Relaxed structures from a DFT study of CH4 adsorbed on Rh(111) precovered with 7.9 CH3 per nm²

They can include metastable forms and reference structures, such as a clean host or a free molecule. Learned potentials proposed many of the starting structures, and made any amorphous part.

A slab (C9H28Rh64), relaxed in rev-vdW-DF2 with the first 32 atoms held:
101
Lattice="10.7803 0 0 -5.3901 9.336 0 0 0 25" pbc="T T F"
Rh 0 1.556 6
Rh 2.695 1.556 6
Rh 5.39 1.556 6
Rh 8.085 1.556 6
Rh -1.347 3.89 6
Rh 1.347 3.89 6
Rh 4.043 3.89 6
Rh 6.738 3.89 6
Rh -2.695 6.224 6
Rh 0 6.224 6
Rh 2.695 6.224 6
Rh 5.39 6.224 6
Rh -4.043 8.558 6
Rh -1.348 8.558 6
Rh 1.348 8.558 6
Rh 4.043 8.558 6
Rh 1.347 0.778 8.2
Rh 4.043 0.778 8.2
Rh 6.738 0.778 8.2
Rh 9.433 0.778 8.2
Rh 0 3.112 8.2
Rh 2.695 3.112 8.2
Rh 5.39 3.112 8.2
Rh 8.085 3.112 8.2
Rh -1.347 5.446 8.2
Rh 1.347 5.446 8.2
Rh 4.043 5.446 8.2
Rh 6.738 5.446 8.2
Rh -2.695 7.78 8.2
Rh 0 7.78 8.2
Rh 2.695 7.78 8.2
Rh 5.39 7.78 8.2
Rh 5.381 0.004 10.382
Rh 10.771 0.004 10.382
Rh -1.35 2.339 10.384
Rh 1.334 2.33 10.372
Rh 4.041 2.339 10.384
Rh 6.724 2.33 10.372
Rh -2.693 4.665 10.373
Rh -0.01 4.672 10.382
Rh 2.697 4.665 10.373
Rh 5.381 4.672 10.382
Rh -1.349 7.006 10.383
Rh 1.334 6.998 10.372
Rh 4.041 7.007 10.384
Rh 6.724 6.998 10.372
Rh -2.693 9.333 10.373
Rh 2.697 9.333 10.373
Rh 2.694 1.558 12.505
Rh 8.084 1.558 12.504
Rh 1.323 3.889 12.504
Rh 6.713 3.889 12.504
Rh -2.696 6.225 12.504
Rh 2.694 6.226 12.504
Rh -4.068 8.557 12.504
Rh 1.323 8.557 12.504
Rh 0.013 1.556 12.634
Rh 5.403 1.556 12.635
Rh -1.384 3.897 12.634
Rh 4.007 3.898 12.632
Rh 0.013 6.224 12.636
Rh 5.404 6.225 12.636
Rh -1.383 8.564 12.631
Rh 4.006 8.565 12.635
C 0.392 1.561 14.688
C 5.777 1.561 14.691
C -1.828 3.892 14.678
C 3.56 3.898 14.674
C 0.392 6.229 14.691
C 5.782 6.232 14.691
C -1.831 8.557 14.673
C 3.561 8.563 14.678
H 2.991 0.115 14.968
H 8.389 0.125 14.974
H 0.959 0.667 14.987
H 6.343 0.667 14.993
H 0.945 2.463 14.989
H 6.327 2.464 14.994
H 2.99 3.004 14.963
H 8.387 2.993 14.968
H -2.39 4.789 14.976
H 3.004 4.799 14.972
H 0.959 5.336 14.992
H 6.35 5.339 14.992
H 0.942 7.132 14.993
H 6.333 7.136 14.992
H -2.39 7.655 14.965
H 2.997 7.665 14.969
H -0.591 1.553 15.174
H 4.792 1.552 15.173
H -0.852 3.888 15.177
H 4.537 3.888 15.174
H -0.592 6.219 15.176
H 4.799 6.223 15.176
H -0.855 8.561 15.173
H 4.538 8.56 15.177
H 1.835 1.516 17.451
H 3.429 2.33 17.495
H 3.333 0.544 17.585
C 2.846 1.483 17.875
H 2.786 1.542 18.968

A slab (C9H28Rh64), relaxed in rev-vdW-DF2 with the first 32 atoms held:
101
Lattice="10.7803 0 0 -5.3901 9.336 0 0 0 25" pbc="T T F"
Rh 0 1.556 6
Rh 2.695 1.556 6
Rh 5.39 1.556 6
Rh 8.085 1.556 6
Rh -1.347 3.89 6
Rh 1.347 3.89 6
Rh 4.043 3.89 6
Rh 6.738 3.89 6
Rh -2.695 6.224 6
Rh 0 6.224 6
Rh 2.695 6.224 6
Rh 5.39 6.224 6
Rh -4.043 8.558 6
Rh -1.348 8.558 6
Rh 1.348 8.558 6
Rh 4.043 8.558 6
Rh 1.347 0.778 8.2
Rh 4.043 0.778 8.2
Rh 6.738 0.778 8.2
Rh 9.433 0.778 8.2
Rh 0 3.112 8.2
Rh 2.695 3.112 8.2
Rh 5.39 3.112 8.2
Rh 8.085 3.112 8.2
Rh -1.347 5.446 8.2
Rh 1.347 5.446 8.2
Rh 4.043 5.446 8.2
Rh 6.738 5.446 8.2
Rh -2.695 7.78 8.2
Rh 0 7.78 8.2
Rh 2.695 7.78 8.2
Rh 5.39 7.78 8.2
Rh 5.391 0 10.364
Rh 8.082 0.012 10.372
Rh 10.772 0.005 10.394
Rh 1.348 2.334 10.364
Rh 4.039 2.347 10.373
Rh 6.729 2.339 10.394
Rh 9.42 2.331 10.372
Rh -2.694 4.668 10.364
Rh -0.003 4.681 10.373
Rh 2.687 4.673 10.394
Rh 5.377 4.665 10.372
Rh -4.046 7.015 10.372
Rh -1.356 7.007 10.394
Rh 1.335 6.998 10.372
Rh 4.043 7.002 10.364
Rh -2.708 9.333 10.373
Rh -0.014 1.554 12.542
Rh 2.695 1.556 12.533
Rh 5.385 1.569 12.542
Rh -1.348 3.89 12.534
Rh 1.342 3.903 12.542
Rh 6.723 3.887 12.542
Rh -2.7 6.238 12.542
Rh 2.681 6.221 12.542
Rh 5.39 6.224 12.533
Rh -1.362 8.556 12.542
Rh 1.348 8.558 12.532
Rh 4.038 8.571 12.542
Rh 8.042 1.579 12.659
Rh 4 3.914 12.663
Rh -0.042 6.249 12.66
Rh -4.085 8.583 12.663
C 4.045 0.776 14.197
C -0.001 3.112 14.198
C 6.735 5.447 14.193
C 2.699 7.777 14.197
H 3.156 1.29 14.633
H 4.936 1.297 14.625
H -0.006 2.08 14.627
H -0.891 3.626 14.635
H 0.891 3.632 14.626
H 6.732 4.414 14.621
H -3.153 5.966 14.621
H 5.847 5.959 14.633
H 2.694 6.746 14.625
H 1.81 8.292 14.633
H 3.591 8.297 14.625
H -1.349 9.081 14.625
C 7.922 1.647 14.743
C 3.882 3.983 14.749
C -0.161 6.322 14.745
C -4.203 8.65 14.749
H 1.178 0.349 15.118
H 7.022 1.134 15.112
H 8.811 1.139 15.148
H 7.91 2.683 15.106
H 2.981 3.472 15.118
H 3.875 5.019 15.118
H -1.069 5.822 15.109
H 0.719 5.799 15.149
H -0.159 7.357 15.114
H 5.677 8.138 15.117
H 4.77 3.47 15.151
H -3.315 8.138 15.151
H -1.545 4.569 17.21
H 7.492 4.985 17.189
H 8.01 3.312 17.566
C -2.518 4.373 17.677
H -2.47 4.63 18.741

A slab (C9H28Rh64), relaxed in rev-vdW-DF2 with the first 32 atoms held:
101
Lattice="10.7803 0 0 -5.3901 9.336 0 0 0 25" pbc="T T F"
Rh 0 1.556 6
Rh 2.695 1.556 6
Rh 5.39 1.556 6
Rh 8.085 1.556 6
Rh -1.347 3.89 6
Rh 1.347 3.89 6
Rh 4.043 3.89 6
Rh 6.738 3.89 6
Rh -2.695 6.224 6
Rh 0 6.224 6
Rh 2.695 6.224 6
Rh 5.39 6.224 6
Rh -4.043 8.558 6
Rh -1.348 8.558 6
Rh 1.348 8.558 6
Rh 4.043 8.558 6
Rh 1.347 0.778 8.2
Rh 4.043 0.778 8.2
Rh 6.738 0.778 8.2
Rh 9.433 0.778 8.2
Rh 0 3.112 8.2
Rh 2.695 3.112 8.2
Rh 5.39 3.112 8.2
Rh 8.085 3.112 8.2
Rh -1.347 5.446 8.2
Rh 1.347 5.446 8.2
Rh 4.043 5.446 8.2
Rh 6.738 5.446 8.2
Rh -2.695 7.78 8.2
Rh 0 7.78 8.2
Rh 2.695 7.78 8.2
Rh 5.39 7.78 8.2
Rh 2.68 0.003 10.374
Rh 5.384 -0.001 10.373
Rh 10.774 0 10.396
Rh -1.346 2.338 10.39
Rh 1.323 2.33 10.381
Rh 4.037 2.327 10.371
Rh 6.732 2.33 10.364
Rh -2.69 4.666 10.386
Rh -0.007 4.66 10.397
Rh 2.684 4.665 10.358
Rh 5.384 4.671 10.378
Rh -1.347 6.997 10.369
Rh 1.333 6.994 10.363
Rh 4.042 7.006 10.386
Rh 6.722 7 10.377
Rh 2.704 9.329 10.365
Rh 2.688 1.563 12.546
Rh 8.074 1.55 12.502
Rh 4.035 3.879 12.528
Rh 6.714 3.88 12.496
Rh -2.698 6.227 12.536
Rh 2.687 6.224 12.501
Rh -4.073 8.556 12.547
Rh -1.352 8.571 12.536
Rh 1.32 8.564 12.492
Rh 5.416 1.538 12.648
Rh -1.395 3.897 12.64
Rh 1.312 3.892 12.554
Rh 0.024 6.225 12.641
Rh 5.374 6.177 12.648
Rh 4.001 8.537 12.617
Rh -0.034 1.529 12.654
C 2.73 3.145 14.198
C -2.673 7.84 14.197
H 2.693 2.116 14.636
H 3.626 3.634 14.648
H 1.839 3.688 14.605
H -2.67 6.817 14.637
C 3.388 8.209 14.598
H -3.567 8.356 14.623
H -1.783 8.363 14.63
C -0.012 1.391 14.738
C 5.595 1.527 14.726
C -1.921 3.876 14.671
C 5.447 5.783 14.702
C 0.287 6.429 14.706
H 2.946 7.219 14.795
H 8.321 2.957 14.946
H 6.06 4.901 14.947
H 2.68 8.982 14.935
H 6.509 1.005 15.044
H -2.528 4.743 14.968
H 0.534 7.468 14.975
H 0.582 0.53 15.071
H 9.741 1.282 15.104
H 0.424 2.309 15.149
H 5.63 2.563 15.098
H 4.431 5.631 15.09
H 1.096 5.772 15.064
H 4.722 1.012 15.155
H -0.957 3.909 15.196
H -0.654 6.137 15.191
H 5.883 6.669 15.186
H 4.325 8.292 15.163
H 3.315 1.096 17.178
H -2.498 8.691 17.239
H 1.602 0.596 17.335
C 2.634 0.354 17.614
H 2.732 0.369 18.705

A slab (C9H28Rh64), relaxed in rev-vdW-DF2 with the first 32 atoms held:
101
Lattice="10.7803 0 0 -5.3901 9.336 0 0 0 25" pbc="T T F"
Rh 0 1.556 6
Rh 2.695 1.556 6
Rh 5.39 1.556 6
Rh 8.085 1.556 6
Rh -1.347 3.89 6
Rh 1.347 3.89 6
Rh 4.043 3.89 6
Rh 6.738 3.89 6
Rh -2.695 6.224 6
Rh 0 6.224 6
Rh 2.695 6.224 6
Rh 5.39 6.224 6
Rh -4.043 8.558 6
Rh -1.348 8.558 6
Rh 1.348 8.558 6
Rh 4.043 8.558 6
Rh 1.347 0.778 8.2
Rh 4.043 0.778 8.2
Rh 6.738 0.778 8.2
Rh 9.433 0.778 8.2
Rh 0 3.112 8.2
Rh 2.695 3.112 8.2
Rh 5.39 3.112 8.2
Rh 8.085 3.112 8.2
Rh -1.347 5.446 8.2
Rh 1.347 5.446 8.2
Rh 4.043 5.446 8.2
Rh 6.738 5.446 8.2
Rh -2.695 7.78 8.2
Rh 0 7.78 8.2
Rh 2.695 7.78 8.2
Rh 5.39 7.78 8.2
Rh 2.696 9.335 10.35
Rh 0 0 10.386
Rh 2.692 0.003 10.37
Rh -1.344 2.34 10.387
Rh 1.329 2.334 10.379
Rh 4.041 2.329 10.374
Rh 6.729 2.333 10.358
Rh -2.689 4.666 10.385
Rh -0.006 4.663 10.398
Rh 2.68 4.67 10.375
Rh 5.383 4.668 10.377
Rh -1.345 6.996 10.373
Rh 1.328 6.994 10.376
Rh 4.04 6.997 10.371
Rh 6.725 6.997 10.374
Rh -0.003 9.33 10.388
Rh 2.69 1.564 12.548
Rh 8.076 1.56 12.492
Rh 4.036 3.888 12.534
Rh 6.708 3.891 12.495
Rh -2.707 6.225 12.538
Rh 2.685 6.231 12.537
Rh -4.06 8.557 12.535
Rh -1.344 8.571 12.544
Rh 1.33 8.565 12.54
Rh 4.044 8.553 12.534
Rh 5.418 1.544 12.645
Rh -1.4 3.884 12.628
Rh 1.311 3.888 12.553
Rh -0.026 1.518 12.654
Rh -0.01 6.202 12.66
Rh 5.378 6.185 12.656
C 2.702 3.118 14.203
C -2.702 7.831 14.195
C 2.726 7.865 14.198
H 2.687 2.088 14.641
H 1.801 3.64 14.616
H 3.592 3.624 14.646
C -2.067 3.699 14.615
H -2.71 6.807 14.635
H 2.69 6.84 14.633
H -1.796 8.339 14.615
H -3.578 8.358 14.636
H 1.846 8.413 14.615
H 3.63 8.354 14.635
C -0.101 1.251 14.727
C 5.599 1.56 14.725
C 5.365 6.011 14.737
H 8.174 2.765 14.835
C 0.046 6.22 14.75
H 8.088 4.546 14.934
H 0.442 0.354 15.055
H 6.551 1.113 15.053
H 9.637 1.176 15.065
H 5.561 2.6 15.085
H 6.176 5.349 15.078
H 0.869 5.589 15.118
H 4.41 5.604 15.099
H 0.201 7.25 15.099
H 4.766 0.987 15.159
H 0.36 2.135 15.19
H -1.124 3.708 15.178
H -0.897 5.841 15.157
H 5.507 7.014 15.167
H 1.837 0.906 17.095
H -2.344 8.92 17.17
H 3.574 1.29 17.325
C 2.775 0.575 17.558
H 2.644 0.516 18.644
